Relaxed point defects in In2TeSe4 (I4/m)

Each is one defect in a periodic cell, named by the atoms that it adds and removes. Nearby atoms may have rearranged, and its site needn't be the most stable one. Unless it was free, the lattice is the bulk crystal's, which may come from another functional.

As in place of one Te atom (AsIn42Se84Te20, atomic moments summing to 0.5 μB), relaxed in r2SCAN+rVV10:
147
Lattice="-15.132 0 6.9651 -7.566 -15.132 0 3.783 3.783 17.4127" pbc="T T T"
As 0.002 0 0.297
In -7.568 -11.369 1.732
In -3.784 -7.566 1.738
In -3.764 -0.003 1.733
Se -12.781 -13.803 3.466
Se -8.901 -12.789 3.493
Te -11.353 -11.347 3.475
Se -6.239 -9.917 3.465
Se -9.913 -8.898 3.481
Se -5.224 -6.235 3.481
Se -8.898 -5.223 3.485
Te -3.792 -3.783 3.48
Se -6.241 -2.336 3.483
Se -2.349 -1.338 3.494
In -15.137 -11.343 5.218
In -7.561 -11.345 5.224
In -11.349 -7.561 5.223
In -3.784 -7.565 5.222
In -7.571 -3.777 5.225
In -3.789 0.007 5.225
Se -17.594 -13.687 6.958
Se -10.02 -13.69 6.968
Se -21.323 -12.793 6.974
Se -13.702 -12.68 6.956
Se -6.129 -12.682 6.967
Se -16.57 -10.006 6.96
Se -9.003 -10.014 6.965
Se -12.684 -9 6.961
Se -5.114 -9.006 6.962
Te -15.135 -7.552 6.965
Te -7.567 -7.563 6.963
Se -17.588 -6.118 6.963
Se -10.018 -6.121 6.966
Se -2.451 -6.127 6.964
Se -13.695 -5.105 6.961
Se -6.132 -5.108 6.965
Se -1.441 -2.451 6.969
Se -9.017 -2.447 6.962
Se -12.79 -1.372 6.973
Se -5.124 -1.435 6.961
Te -7.58 0.003 6.963
Te -0.001 -0.002 6.966
In -7.571 -11.351 8.708
In -15.134 -11.342 8.7
In -11.349 -7.565 8.707
In -3.784 -7.566 8.707
In -15.13 -3.766 8.698
In -7.574 -3.774 8.704
In -11.364 0.006 8.696
In -3.786 -0.002 8.706
Se -16.462 -12.788 10.441
Te -18.912 -11.347 10.444
Se -13.804 -9.907 10.448
Se -6.236 -9.908 10.446
Se -17.476 -8.896 10.443
Se -9.91 -8.898 10.45
Se -5.221 -6.232 10.45
Se -16.464 -5.212 10.432
Se -8.899 -5.224 10.444
Te -11.351 -3.786 10.444
Se -6.237 -2.34 10.447
Se -9.92 -1.33 10.428
Se -2.346 -1.332 10.447
Se -5.221 1.333 10.449
Se -20.351 -13.795 10.457
Se -8.901 -12.791 10.452
Te -11.351 -11.348 10.453
Se -12.788 -6.235 10.451
Te -3.784 -3.783 10.451
Se -13.799 -2.341 10.458
In -15.132 -11.352 12.188
In -7.573 -11.343 12.19
In -11.348 -7.567 12.192
In -3.778 -7.562 12.189
In -15.137 -3.785 12.19
In -7.566 -3.784 12.187
In -11.345 -0.006 12.189
In -3.782 0.003 12.19
Se -13.692 -12.682 13.93
Se -16.568 -10.019 13.932
Se -12.676 -9.013 13.932
Se -5.12 -9.017 13.913
Te -15.13 -7.569 13.931
Te -7.566 -7.57 13.937
Se -10.016 -6.128 13.934
Se -13.697 -5.115 13.932
Se -6.126 -5.118 13.925
Se -9.003 -2.452 13.93
Se -1.44 -2.452 13.935
Se -12.679 -1.442 13.932
Se -5.11 -1.443 13.93
Te -7.562 -0.001 13.93
Te 0.003 -0.005 13.939
Se -10.016 1.438 13.93
Se -2.449 1.44 13.934
Se 1.443 2.441 13.913
Se -8.984 -10.028 13.964
Se -2.461 -6.147 13.961
In -7.517 -11.362 15.687
In -15.127 -11.347 15.673
In -11.343 -7.575 15.673
In -3.794 -7.618 15.685
In -15.133 -3.78 15.675
In -7.564 -3.789 15.669
In -11.346 -0.002 15.673
In -3.779 -0.004 15.674
Te -18.914 -11.349 17.427
Te -11.335 -11.35 17.418
Se -6.125 -9.973 17.424
Se -13.789 -9.91 17.416
Se -17.475 -8.898 17.41
Se -9.898 -8.901 17.413
Se -12.783 -6.24 17.413
Se -5.219 -6.244 17.409
Se -16.462 -5.224 17.419
Se -8.897 -5.227 17.412
Se -1.327 -5.23 17.41
Te -11.349 -3.785 17.417
Te -3.781 -3.796 17.413
Se -13.801 -2.342 17.421
Se -6.231 -2.348 17.41
Se -9.91 -1.337 17.417
Se -2.346 -1.341 17.415
Se -12.788 1.332 17.411
Se -5.214 1.334 17.417
Se 2.41 1.445 17.425
Se -8.894 2.341 17.409
Se -1.321 2.341 17.411
In -15.123 -11.355 19.152
In -11.343 -7.57 19.152
In -15.132 -3.783 19.159
In -7.567 -3.783 19.152
In -11.355 -0.005 19.154
In -3.782 -0.003 19.156
Se -16.574 -10.005 20.873
Se -12.679 -9.009 20.891
Te -15.13 -7.561 20.901
Se -10.019 -6.122 20.892
Se -13.689 -5.113 20.897
Se -9.003 -2.447 20.892
Se -12.667 -1.421 20.929
Te -7.562 0.006 20.907
Se -10.01 1.45 20.877
Se -6.146 2.465 20.927
In -15.183 -11.332 22.648
In -15.131 -3.783 22.637
In -11.335 0.053 22.652

Ru in place of one Te atom (In16RuSe32Te7, charge -2), relaxed in r2SCAN+rVV10:
56
Lattice="7.566 -7.566 6.9651 7.566 7.566 6.9651 -7.566 -7.566 6.9651" pbc="T T T"
Se 1.354 -2.346 3.536
Se 2.343 1.352 3.523
In 0.013 -3.813 5.22
In 3.802 0.01 5.214
Se 5.476 -6.312 6.962
Se -2.459 -6.164 6.961
Se 1.451 -5.134 6.974
Se -1.409 -2.46 6.96
Se 6.166 -2.458 6.96
Se 2.463 -1.41 6.964
Te 0.001 0.001 6.963
Se 5.137 1.45 6.958
Se 6.314 5.477 6.963
In -3.89 -7.598 8.672
In 3.907 -7.535 8.679
In 7.594 -3.895 8.672
In 0.002 -3.803 8.714
In 3.818 0.005 8.708
In 7.533 3.899 8.677
Se -2.365 -8.893 10.431
Se 2.367 -6.233 10.422
Te 3.784 -3.781 10.442
Te 11.349 -3.781 10.448
Se 8.896 -2.365 10.421
Se 1.353 -2.339 10.395
Se 2.348 1.355 10.385
Se 6.238 2.365 10.43
Te 3.787 3.784 10.445
Se 1.334 -9.93 10.461
Se 5.223 -8.916 10.509
Se -1.327 -5.196 10.472
Se 6.215 -5.222 10.497
Se 5.202 -1.328 10.47
Se 9.934 1.331 10.465
In 0.037 -11.459 12.217
In 3.748 -7.569 12.184
In 7.565 -3.758 12.179
In -0.024 -3.666 12.221
In 3.666 -0.026 12.215
In 11.459 0.033 12.221
Se 1.255 -13.037 13.93
Se 2.432 -9.012 13.937
Te 0.002 -7.564 13.921
Se 5.106 -6.154 13.926
Se 1.403 -5.102 13.934
Se 8.977 -5.103 13.931
Se 6.12 -2.428 13.922
Se 10.03 -1.399 13.935
Se 2.096 -1.251 13.929
Ru 0.004 0.002 13.925
Te 7.569 0.002 13.923
In 3.768 -7.571 15.679
In 7.557 -3.752 15.673
Se 5.225 -8.916 17.368
Se 6.217 -5.217 17.36
Te 3.785 -3.781 17.402

Ru in place of one Te atom (In16RuSe32Te7, atomic moments summing to 1.8 μB), relaxed in r2SCAN+rVV10:
56
Lattice="7.566 -7.566 6.9651 7.566 7.566 6.9651 -7.566 -7.566 6.9651" pbc="T T T"
Te -3.781 -3.783 3.492
Se 1.354 -2.343 3.516
Se 2.347 1.352 3.509
In 0.007 -3.794 5.225
In 3.791 0.005 5.226
Te 0.002 -7.565 6.981
Se 5.386 -6.302 6.962
Se -2.477 -6.172 6.957
Se 1.441 -5.126 6.966
Se -1.421 -2.454 6.963
Se 6.176 -2.477 6.96
Se 2.457 -1.422 6.967
Te 0.002 0.002 6.952
Se 5.13 1.442 6.962
Se 6.306 5.386 6.964
In -3.847 -7.573 8.702
In 3.863 -7.555 8.705
In 7.57 -3.855 8.703
In 0 -3.794 8.705
In 3.806 0 8.703
In 7.555 3.856 8.706
Se -2.371 -8.893 10.425
Se 2.373 -6.234 10.418
Te 3.784 -3.781 10.433
Se 8.896 -2.37 10.416
Se 1.352 -2.341 10.411
Se 2.345 1.354 10.401
Se 6.238 2.371 10.423
Se 1.333 -9.935 10.465
Se 5.223 -8.915 10.485
Se -1.329 -5.191 10.478
Se 6.215 -5.221 10.484
Se 5.198 -1.329 10.479
Se 9.939 1.332 10.472
In 0.018 -11.417 12.188
In 3.765 -7.567 12.19
In 7.571 -3.771 12.189
In -0.002 -3.707 12.191
In 3.704 -0.004 12.185
In 11.42 0.009 12.189
Se 1.265 -12.948 13.931
Se 2.439 -9.003 13.935
Te 0.002 -7.564 13.917
Se 5.112 -6.142 13.927
Se 1.395 -5.085 13.934
Se 8.991 -5.11 13.934
Se 6.127 -2.435 13.92
Se 10.047 -1.391 13.931
Se 2.184 -1.26 13.93
Ru 0.002 0.002 13.924
In 3.778 -7.566 15.671
In 7.56 -3.767 15.666
Te 3.784 -11.346 17.409
Se 5.226 -8.916 17.382
Se 6.219 -5.218 17.38
Te 3.785 -3.782 17.399

Ru in place of one Te atom (In16RuSe32Te7, charge +2, atomic moments summing to 2.1 μB), loosely relaxed in r2SCAN+rVV10:
56
Lattice="7.566 -7.566 6.9651 7.566 7.566 6.9651 -7.566 -7.566 6.9651" pbc="T T T"
Te -3.78 -3.783 3.537
Te 3.784 -3.779 3.523
Se 1.36 -2.337 3.513
Se 2.352 1.355 3.494
In 0.003 -3.789 5.231
In 3.787 0.007 5.229
Te 0.003 0.003 6.939
Te 0.001 -7.564 6.983
Se 5.359 -6.292 6.955
Se -2.476 -6.161 6.954
Se 1.443 -5.13 6.96
Se 6.152 -2.474 6.953
Se -1.427 -2.448 6.967
Se 2.453 -1.422 6.971
Te 7.569 0.003 6.984
Se 5.137 1.45 6.953
Se 6.292 5.396 6.956
In -3.822 -7.571 8.703
In 3.836 -7.558 8.705
In -0.002 -3.797 8.694
In 7.521 -3.836 8.706
In 3.81 0.006 8.691
In 7.603 3.837 8.708
Se -2.367 -8.904 10.43
Se 2.373 -6.224 10.425
Se 8.904 -2.384 10.397
Se 1.369 -2.335 10.4
Se 2.351 1.361 10.412
Se 6.228 2.385 10.405
Se 1.339 -9.938 10.481
Se 5.218 -8.921 10.469
Se -1.332 -5.187 10.49
Se 6.208 -5.233 10.48
Te 3.786 -3.786 10.483
Te 11.349 -3.782 10.491
Se 5.207 -1.337 10.464
Se 9.93 1.342 10.457
In -0.033 -11.393 12.17
In 3.776 -7.567 12.197
In 7.573 -3.777 12.192
In 0.047 -3.728 12.171
In 3.736 -0.005 12.174
In 11.386 0.006 12.176
Se 1.275 -12.96 13.924
Se 2.434 -9.01 13.926
Se 5.12 -6.138 13.932
Se 1.419 -5.087 13.925
Se 8.997 -5.113 13.936
Se 6.126 -2.434 13.915
Se 10.04 -1.4 13.928
Se 2.208 -1.271 13.923
Ru 0.001 0.001 13.921
In 3.775 -7.569 15.658
In 7.564 -3.762 15.655
Se 5.218 -8.922 17.39
Se 6.204 -5.221 17.37

Ru in place of one Te atom (In16RuSe32Te7, charge -1, atomic moments summing to 0.9 μB), loosely relaxed in r2SCAN+rVV10:
56
Lattice="7.566 -7.566 6.9651 7.566 7.566 6.9651 -7.566 -7.566 6.9651" pbc="T T T"
Se 1.351 -2.35 3.522
Se 2.351 1.351 3.509
Te 3.783 3.785 3.487
In 0.008 -3.807 5.223
In 3.8 0.007 5.218
Se 5.423 -6.304 6.964
Se -2.458 -6.157 6.963
Se 1.446 -5.131 6.973
Se -1.414 -2.454 6.961
Se 6.158 -2.456 6.963
Se 2.46 -1.413 6.965
Te 0.003 0.002 6.958
Se 5.135 1.446 6.962
Se 6.307 5.422 6.964
In -3.866 -7.587 8.674
In 3.877 -7.547 8.682
In 7.58 -3.87 8.676
In 0 -3.799 8.71
In 3.813 0.003 8.708
In 7.547 3.872 8.68
Se -2.37 -8.892 10.421
Se 2.372 -6.235 10.416
Te 3.784 -3.781 10.437
Se 8.895 -2.371 10.411
Se 1.352 -2.346 10.41
Se 2.352 1.354 10.402
Se 6.24 2.371 10.421
Te 3.787 3.785 10.441
Se 1.332 -9.935 10.473
Se 5.219 -8.913 10.493
Se -1.326 -5.191 10.479
Se 6.217 -5.215 10.486
Se 5.197 -1.327 10.481
Se 9.94 1.329 10.478
In 0.025 -11.431 12.217
In 3.756 -7.566 12.188
In 7.57 -3.761 12.184
In -0.013 -3.693 12.217
In 3.693 -0.013 12.213
In 11.433 0.018 12.221
Se 1.264 -12.985 13.932
Se 2.436 -9.008 13.938
Te 0.002 -7.565 13.911
Se 5.112 -6.148 13.927
Se 1.409 -5.104 13.933
Se 8.983 -5.107 13.933
Se 6.124 -2.432 13.925
Se 10.027 -1.407 13.937
Se 2.147 -1.261 13.927
Ru 0.003 0.001 13.917
Te 7.568 0.001 13.909
In 3.77 -7.564 15.676
In 7.561 -3.758 15.674
Se 5.217 -8.914 17.381
Se 6.219 -5.212 17.38
Te 3.784 -3.782 17.387

Ru in place of one Te atom (In16RuSe32Te7, charge +1, atomic moments summing to 2.7 μB), relaxed in r2SCAN+rVV10:
56
Lattice="7.566 -7.566 6.9651 7.566 7.566 6.9651 -7.566 -7.566 6.9651" pbc="T T T"
Se 1.351 -2.343 3.516
Se 2.344 1.36 3.507
In 0.008 -3.796 5.232
In 3.793 0.002 5.227
Ru -7.564 -7.564 6.963
Te 0.003 -7.563 6.963
Se 5.389 -6.295 6.963
Se -2.48 -6.169 6.961
Se 1.445 -5.127 6.97
Se -1.426 -2.451 6.959
Se 6.172 -2.479 6.96
Se 2.456 -1.424 6.964
Te 0.001 0.002 6.978
Se 5.133 1.443 6.961
Se 6.292 5.387 6.961
In -3.833 -7.558 8.714
In 3.848 -7.572 8.717
In -0.002 -3.791 8.699
In 7.551 -3.842 8.713
In 3.804 0 8.699
In 7.573 3.843 8.716
Se -2.366 -8.895 10.421
Se 2.369 -6.233 10.413
Te -3.781 -3.781 10.446
Te 3.784 -3.781 10.443
Se 8.9 -2.375 10.408
Se 1.352 -2.338 10.411
Se 2.344 1.36 10.408
Se 6.234 2.376 10.419
Te 3.785 3.785 10.444
Se 1.335 -9.94 10.472
Se 5.228 -8.923 10.483
Se -1.33 -5.186 10.482
Se 6.217 -5.224 10.483
Se 5.199 -1.327 10.479
Se 9.937 1.331 10.473
In -0.003 -11.405 12.177
In 3.764 -7.564 12.191
In 7.57 -3.769 12.192
In 0.018 -3.721 12.18
In 3.722 0.01 12.176
In 11.404 -0.005 12.179
Se 1.278 -12.95 13.932
Se 2.437 -9.005 13.932
Te 0.002 -7.564 13.924
Se 5.113 -6.139 13.922
Se 1.398 -5.083 13.934
Se 8.994 -5.111 13.929
Se 6.124 -2.433 13.923
Se 10.05 -1.393 13.933
Se 2.181 -1.268 13.93
In 3.779 -7.563 15.664
In 7.561 -3.768 15.659
Se 5.226 -8.922 17.384
Se 6.219 -5.219 17.378
Te 3.784 -3.781 17.406

P in place of one Se atom (In16PSe31Te8, charge +1), loosely relaxed in r2SCAN+rVV10:
56
Lattice="7.566 -7.566 6.9651 7.566 7.566 6.9651 -7.566 -7.566 6.9651" pbc="T T T"
Se 1.32 -2.386 3.396
Te 3.789 3.773 3.542
Se 2.249 1.373 3.687
In 0.068 -3.766 5.221
In 3.842 -0.042 5.236
Te 0.259 -7.526 6.963
Se 5.261 -6.121 6.961
Se -3.941 -5.502 6.968
Se 1.573 -5.038 6.972
Se -1.383 -2.461 6.961
Se 6.276 -2.538 6.954
Se 2.493 -1.459 6.972
Te 0.055 0.012 6.969
Se 5.214 1.343 6.963
Se 5.991 4.942 6.964
In 0.056 -3.762 8.712
In 7.737 -3.824 8.734
In 3.858 -0.044 8.701
In 7.484 3.674 8.706
In -4.141 -7.555 8.779
In 3.945 -7.488 8.75
Se 2.254 1.372 10.238
Se -2.395 -8.808 10.296
Se 1.376 -9.877 10.409
Se 2.431 -6.212 10.442
Se -1.346 -5.265 10.354
Se 9.998 1.356 10.44
Te 3.788 3.772 10.381
Se 5.26 -8.942 10.468
Se 6.247 -5.16 10.458
Te 3.813 -3.741 10.517
Se 1.32 -2.387 10.534
Se 8.942 -2.311 10.479
Se 5.167 -1.242 10.618
Se 6.221 2.301 10.55
In 3.412 0.013 12.121
In 11.502 0.081 12.14
In 0.184 -11.4 12.156
In 3.832 -7.576 12.196
In -0.075 -3.891 12.193
In 7.606 -3.775 12.197
P 1.332 -12.907 13.935
Se 2.536 -9.057 13.93
Te 0.081 -7.659 13.935
Se 5.171 -6.133 13.923
Se 1.423 -5.151 13.934
Se 9.034 -5.111 13.939
Se 6.264 -2.341 13.922
Se 2.474 -1.604 13.936
Se 10.029 -1.295 13.929
Te 0.055 -0.165 13.929
In 3.842 -7.575 15.658
In 7.589 -3.768 15.661
Te 3.816 -3.736 17.346
Se 5.259 -8.941 17.395
Se 6.246 -5.163 17.402

P in place of one Se atom (In16PSe31Te8, charge +3), loosely relaxed in r2SCAN+rVV10:
56
Lattice="7.566 -7.566 6.9651 7.566 7.566 6.9651 -7.566 -7.566 6.9651" pbc="T T T"
Te -3.62 -3.635 3.388
Se 1.453 -2.31 3.484
Se 2.379 1.333 3.595
Te 3.764 3.701 3.557
In 0.096 -3.747 5.242
In 3.837 -0.046 5.316
Se 4.7 -6.096 6.663
Se 6.475 -2.769 6.921
Se -2.295 -5.964 7.042
Se 1.502 -5.103 7.015
Se -1.361 -2.409 6.951
Se 2.493 -1.452 7.042
Te 0.054 0.04 7.006
Se 5.259 1.337 7.001
Se 6.117 5.205 6.972
Te 0.02 -7.563 7.067
In 3.706 -7.568 8.711
In 0.025 -3.722 8.732
In 3.865 -0.023 8.737
In 7.712 3.819 8.715
In 7.555 -4.136 8.84
In -3.535 -7.34 8.865
Se 9.803 1.391 10.25
Se 5.335 -8.773 10.359
Se -1.323 -5.234 10.435
Se 8.878 -2.487 10.421
Se 2.477 1.498 10.395
Se 6.311 2.425 10.425
Se 1.402 -9.948 10.516
Se -2.311 -8.945 10.513
Se 2.341 -6.226 10.481
Se 1.283 -2.288 10.539
Te 3.72 -3.75 10.552
Se 5.211 -1.333 10.565
Se 6.106 -5.247 10.657
In 10.734 -0.203 12.036
In 3.99 0.331 12.143
In 0.382 -11.685 12.155
In 3.867 -7.549 12.173
In -0.029 -3.839 12.196
In 7.506 -3.723 12.281
Se 2.605 -9.054 13.921
Te 0.15 -7.741 13.946
Se 5.19 -6.09 13.911
Se 1.42 -5.16 13.905
Se 9.002 -5.079 13.949
P 0.89 -13.611 14.02
Se 6.086 -2.371 14.029
Se 2.139 -0.444 13.968
Se 9.952 -1.58 14.057
In 3.861 -7.502 15.628
In 7.604 -3.74 15.698
Se 6.269 -5.273 17.395
Te 3.803 -3.793 17.417
Se 5.053 -8.9 17.508
Te 6.726 -7.478 19.769

P in place of one Se atom (In16PSe31Te8, atomic moments summing to 0.6 μB), relaxed in r2SCAN+rVV10:
56
Lattice="7.566 -7.566 6.9651 7.566 7.566 6.9651 -7.566 -7.566 6.9651" pbc="T T T"
Se 1.33 -2.349 3.482
Se 2.332 1.354 3.518
In 0.012 -3.777 5.234
In 3.777 -0.008 5.236
Se 5.126 -6.103 6.941
Te 0.006 -7.55 6.998
Se -2.434 -6.118 6.983
Se 1.434 -5.107 6.989
Se 6.177 -2.458 6.977
Se -1.426 -2.441 6.97
Se 2.435 -1.433 6.974
Te 7.557 -0.044 6.978
Se 5.13 1.409 6.974
Se 6.115 5.128 7.016
In 3.826 -7.572 8.711
In -3.814 -7.51 8.717
In 7.608 -3.887 8.695
In -0.013 -3.776 8.728
In 3.794 -0.023 8.71
In 7.559 3.771 8.711
Se -2.379 -8.887 10.431
Se 2.363 -6.237 10.431
Se 8.882 -2.365 10.441
Se 2.368 1.344 10.434
Te 3.788 -11.339 10.455
Se 1.336 -9.925 10.472
Se 5.223 -8.903 10.474
Se -1.344 -5.203 10.474
Se 6.197 -5.208 10.484
Te 3.775 -3.78 10.479
Te 11.328 -3.772 10.456
Se 1.317 -2.349 10.469
Se 5.211 -1.341 10.472
Se 9.913 1.342 10.452
Se 6.234 2.349 10.469
In 0.092 -11.428 12.246
In 3.76 -7.573 12.199
In -0.03 -3.768 12.23
In 7.548 -3.764 12.201
In 3.807 0.042 12.191
In 11.32 0 12.194
Se 2.449 -9.025 13.947
Te 7.557 -7.555 13.946
Se 5.107 -6.14 13.932
Se 1.431 -5.112 13.936
Se 8.976 -5.105 13.943
Se 6.124 -2.417 13.943
Se 2.383 -1.355 13.918
P 1.4 -12.81 13.969
Se 10.014 -1.422 13.952
In 3.777 -7.564 15.678
In 7.553 -3.759 15.688
Se 5.2 -8.895 17.43
Se 6.221 -5.184 17.418
Te 3.782 -3.77 17.395
Te 7.647 -7.351 20.523

P in place of one Se atom (In16PSe31Te8, charge +2, atomic moments summing to 0.6 μB), loosely relaxed in r2SCAN+rVV10:
56
Lattice="7.566 -7.566 6.9651 7.566 7.566 6.9651 -7.566 -7.566 6.9651" pbc="T T T"
Se 2.111 1.367 2.934
Te -3.697 -3.75 3.529
Se 1.422 -2.382 3.482
In 0.041 -3.761 5.245
In 4.238 -0.581 5.603
Se 5.216 -6.132 6.943
Se -1.443 -2.435 6.942
Te 0.078 -7.546 6.98
Se -2.39 -6.137 6.986
Se 1.46 -5.098 6.989
Se 6.104 -2.43 7.023
Se 5.052 1.442 6.969
Se 6.086 5.115 7.003
Se 2.38 -1.469 7.108
In -3.671 -7.656 8.657
In 3.849 -7.51 8.724
In 7.457 -3.905 8.727
In -0.038 -3.784 8.706
In 7.564 3.817 8.716
In 3.667 0.116 8.792
Se 1.417 -9.854 10.302
Se 8.816 -2.319 10.346
Se -2.244 -8.933 10.42
Se 2.335 -6.21 10.432
Se -1.419 -5.212 10.413
Se 5.177 -1.311 10.408
Se 9.936 1.308 10.45
Se 5.264 -8.861 10.469
Se 6.088 -5.165 10.545
Te 3.673 -3.725 10.462
Se 1.232 -2.318 10.468
Se 6.254 2.377 10.469
Se 2.336 1.43 10.583
In -0.399 -10.788 11.835
In 3.767 -7.539 12.169
In -0.115 -3.789 12.17
In 7.523 -3.694 12.165
In 3.854 0.024 12.196
In 11.377 -0.012 12.22
Te 0.142 0.07 13.742
Se 9.029 -5.14 13.768
Se 2.393 -8.983 13.895
Te 7.514 -7.537 13.886
Se 5.107 -6.141 13.943
Se 1.42 -5.081 13.901
Se 2.486 -1.48 13.893
Te 0.078 -7.436 13.997
Se 6.177 -2.422 13.996
Se 10.059 -1.409 13.97
P 1.531 -13.146 14.708
In 3.784 -7.621 15.646
In 7.696 -3.875 15.586
Te 3.689 -11.307 17.322
Te 3.745 -3.931 17.337
Se 5.154 -8.979 17.418
Se 6.329 -5.229 17.411

P in place of one Se atom (In42PSe83Te21, charge -1), relaxed in r2SCAN+rVV10:
147
Lattice="-15.132 0 6.9651 -7.566 -15.132 0 3.783 3.783 17.4127" pbc="T T T"
In -11.298 -15.117 1.728
In -7.45 -11.456 1.701
In -3.8 -7.602 1.74
Se -12.761 -13.8 3.471
Se -8.908 -12.775 3.493
Te -11.327 -11.35 3.48
Se -6.23 -9.915 3.488
Se -9.899 -8.899 3.49
Se -5.22 -6.241 3.479
Se -8.901 -5.218 3.485
Te -3.78 -3.793 3.49
Se -6.233 -2.343 3.477
Se -2.339 -1.345 3.484
In -15.129 -11.353 5.214
In -7.572 -11.343 5.219
In -11.351 -7.572 5.222
In -3.79 -7.564 5.226
In -7.566 -3.777 5.218
In -3.777 -0.003 5.218
Se -17.564 -13.687 6.961
Se -10.011 -13.698 6.965
P -21.24 -12.755 6.966
Se -13.697 -12.687 6.962
Se -6.133 -12.683 6.964
Se -16.569 -10.031 6.959
Se -9.003 -10.013 6.969
Se -12.68 -9.008 6.964
Se -5.119 -9.005 6.969
Te -15.14 -7.558 6.966
Te -7.573 -7.565 6.971
Se -17.6 -6.176 6.961
Se -10.018 -6.128 6.963
Se -2.451 -6.131 6.967
Se -13.724 -5.117 6.962
Se -6.136 -5.114 6.964
Se -1.431 -2.451 6.955
Se -9.007 -2.448 6.959
Se -12.709 -1.392 6.966
Se -5.105 -1.444 6.959
Te -7.574 0.004 6.962
Te 0.002 0 6.958
In -15.139 -11.357 8.703
In -7.566 -11.351 8.706
In -11.359 -7.563 8.701
In -3.784 -7.571 8.708
In -15.203 -3.754 8.667
In -7.572 -3.776 8.703
In -11.367 0.029 8.696
In -3.782 -0.008 8.701
Se -8.899 -12.785 10.45
Te -11.349 -11.347 10.448
Se -13.802 -9.916 10.444
Se -6.233 -9.913 10.446
Se -9.917 -8.898 10.443
Se -12.792 -6.236 10.445
Se -5.221 -6.228 10.442
Se -16.472 -5.23 10.449
Se -8.902 -5.217 10.442
Te -11.369 -3.776 10.442
Te -3.786 -3.784 10.442
Se -13.808 -2.354 10.424
Se -6.236 -2.343 10.447
Se -9.932 -1.331 10.43
Se -2.347 -1.334 10.449
Se -5.211 1.331 10.446
Se -20.357 -13.798 10.463
Se -16.46 -12.796 10.45
Te -18.935 -11.343 10.463
Se -17.486 -8.908 10.458
In -15.132 -11.357 12.186
In -7.563 -11.348 12.194
In -11.344 -7.556 12.186
In -3.793 -7.557 12.197
In -15.132 -3.786 12.171
In -7.567 -3.789 12.186
In -11.345 -0.005 12.189
In -3.778 0.004 12.193
Se -13.696 -12.684 13.932
Se -16.566 -10.019 13.929
Se -8.981 -10.016 13.941
Se -12.679 -9.002 13.923
Se -5.129 -8.991 13.925
Te -15.132 -7.568 13.932
Te -7.544 -7.567 13.924
Se -10.024 -6.119 13.928
Se -2.448 -6.132 13.924
Se -13.702 -5.12 13.92
Se -6.117 -5.116 13.921
Se -8.99 -2.455 13.936
Se -1.434 -2.46 13.932
Se -12.679 -1.443 13.931
Se -5.112 -1.437 13.932
Te -7.561 -0.007 13.935
Te 0.007 -0.013 13.927
Se -10.014 1.432 13.933
Se -2.448 1.436 13.935
Se 1.442 2.44 13.925
In -15.13 -11.349 15.675
In -7.519 -11.336 15.683
In -3.665 -7.672 15.713
In -11.346 -7.564 15.665
In -15.132 -3.783 15.664
In -7.551 -3.801 15.674
In -11.347 -0.007 15.674
In -3.761 -0.016 15.683
Te -18.916 -11.35 17.419
Te -11.329 -11.351 17.407
Te -3.696 -11.095 17.409
Se -13.802 -9.911 17.413
Se -6.263 -9.823 17.409
Se -17.488 -8.899 17.42
Se -9.915 -8.896 17.411
Se -12.781 -6.23 17.408
Se -5.163 -6.246 17.413
Se -1.34 -5.281 17.416
Se -16.468 -5.219 17.406
Se -8.896 -5.228 17.416
Te -3.789 -3.853 17.417
Te -11.34 -3.785 17.405
Se -6.223 -2.366 17.413
Se -13.796 -2.35 17.406
Se -9.911 -1.335 17.418
Se -2.323 -1.325 17.42
Se 2.192 1.213 17.41
Se -12.781 1.329 17.415
Se -5.203 1.333 17.412
Se -8.901 2.344 17.412
Se -1.32 2.369 17.414
In -15.133 -3.783 19.149
In -15.129 -11.351 19.154
In -11.349 -7.565 19.156
In -7.554 -3.793 19.157
In -11.347 -0.005 19.166
In -3.772 -0.013 19.15
Se -16.577 -10.011 20.878
Se -12.676 -9.012 20.89
Te -15.146 -7.56 20.873
Se -10.023 -6.122 20.891
Se -13.701 -5.124 20.885
Se -8.999 -2.457 20.892
Se -12.688 -1.45 20.89
Te -7.581 0.003 20.892
Se -10.024 1.426 20.913
Se -6.15 2.455 20.914
In -15.156 -11.319 22.643
In -15.15 -3.825 22.638
In -11.422 0.03 22.67

Ta in place of one Te atom (In16Se32TaTe7, charge -1, atomic moments summing to 2.6 μB), relaxed in r2SCAN+rVV10:
56
Lattice="7.566 -7.566 6.9651 7.566 7.566 6.9651 -7.566 -7.566 6.9651" pbc="T T T"
Ta 0.001 0.002 0.019
Se 1.338 -2.357 3.498
Se 2.356 1.338 3.487
In 0.013 -3.797 5.225
In 3.788 0.008 5.218
Te 0.001 -7.565 6.968
Se 5.302 -6.226 6.967
Se -2.44 -6.128 6.958
Se 1.446 -5.13 6.971
Se -1.417 -2.451 6.96
Se 6.131 -2.439 6.952
Se 2.455 -1.418 6.963
Te 0.002 0 6.971
Te 7.567 0.002 6.975
Se 5.133 1.446 6.955
Se 6.231 5.301 6.97
In -3.786 -7.581 8.689
In 3.805 -7.55 8.691
In 0.002 -3.791 8.707
In 7.572 -3.795 8.686
In 3.806 0.007 8.7
In 7.548 3.795 8.693
Te 3.784 -11.345 10.446
Se 1.344 -9.915 10.428
Se -1.338 -5.207 10.447
Te -3.781 -3.783 10.439
Te 3.784 -3.779 10.434
Se 1.343 -2.348 10.426
Se 8.908 -2.349 10.448
Se 5.213 -1.337 10.443
Se 2.356 1.346 10.414
Se 9.923 1.34 10.437
Se -2.345 -8.907 10.462
Se 5.212 -8.9 10.469
Se 2.349 -6.221 10.451
Se 6.229 -5.209 10.462
Se 6.225 2.347 10.461
In 0.026 -11.369 12.2
In 3.764 -7.567 12.187
In -0.004 -3.753 12.208
In 7.569 -3.771 12.183
In 3.75 -0.007 12.201
In 11.369 0.016 12.207
Se 1.338 -12.864 13.938
Se 2.438 -9.007 13.931
Se 5.116 -6.147 13.926
Se 1.44 -5.123 13.932
Se 8.986 -5.113 13.929
Se 6.125 -2.434 13.919
Se 10.009 -1.435 13.932
Se 2.268 -1.333 13.937
In 3.783 -7.573 15.671
In 7.555 -3.771 15.666
Se 5.215 -8.907 17.402
Se 6.227 -5.209 17.395
Te 3.786 -3.782 17.389
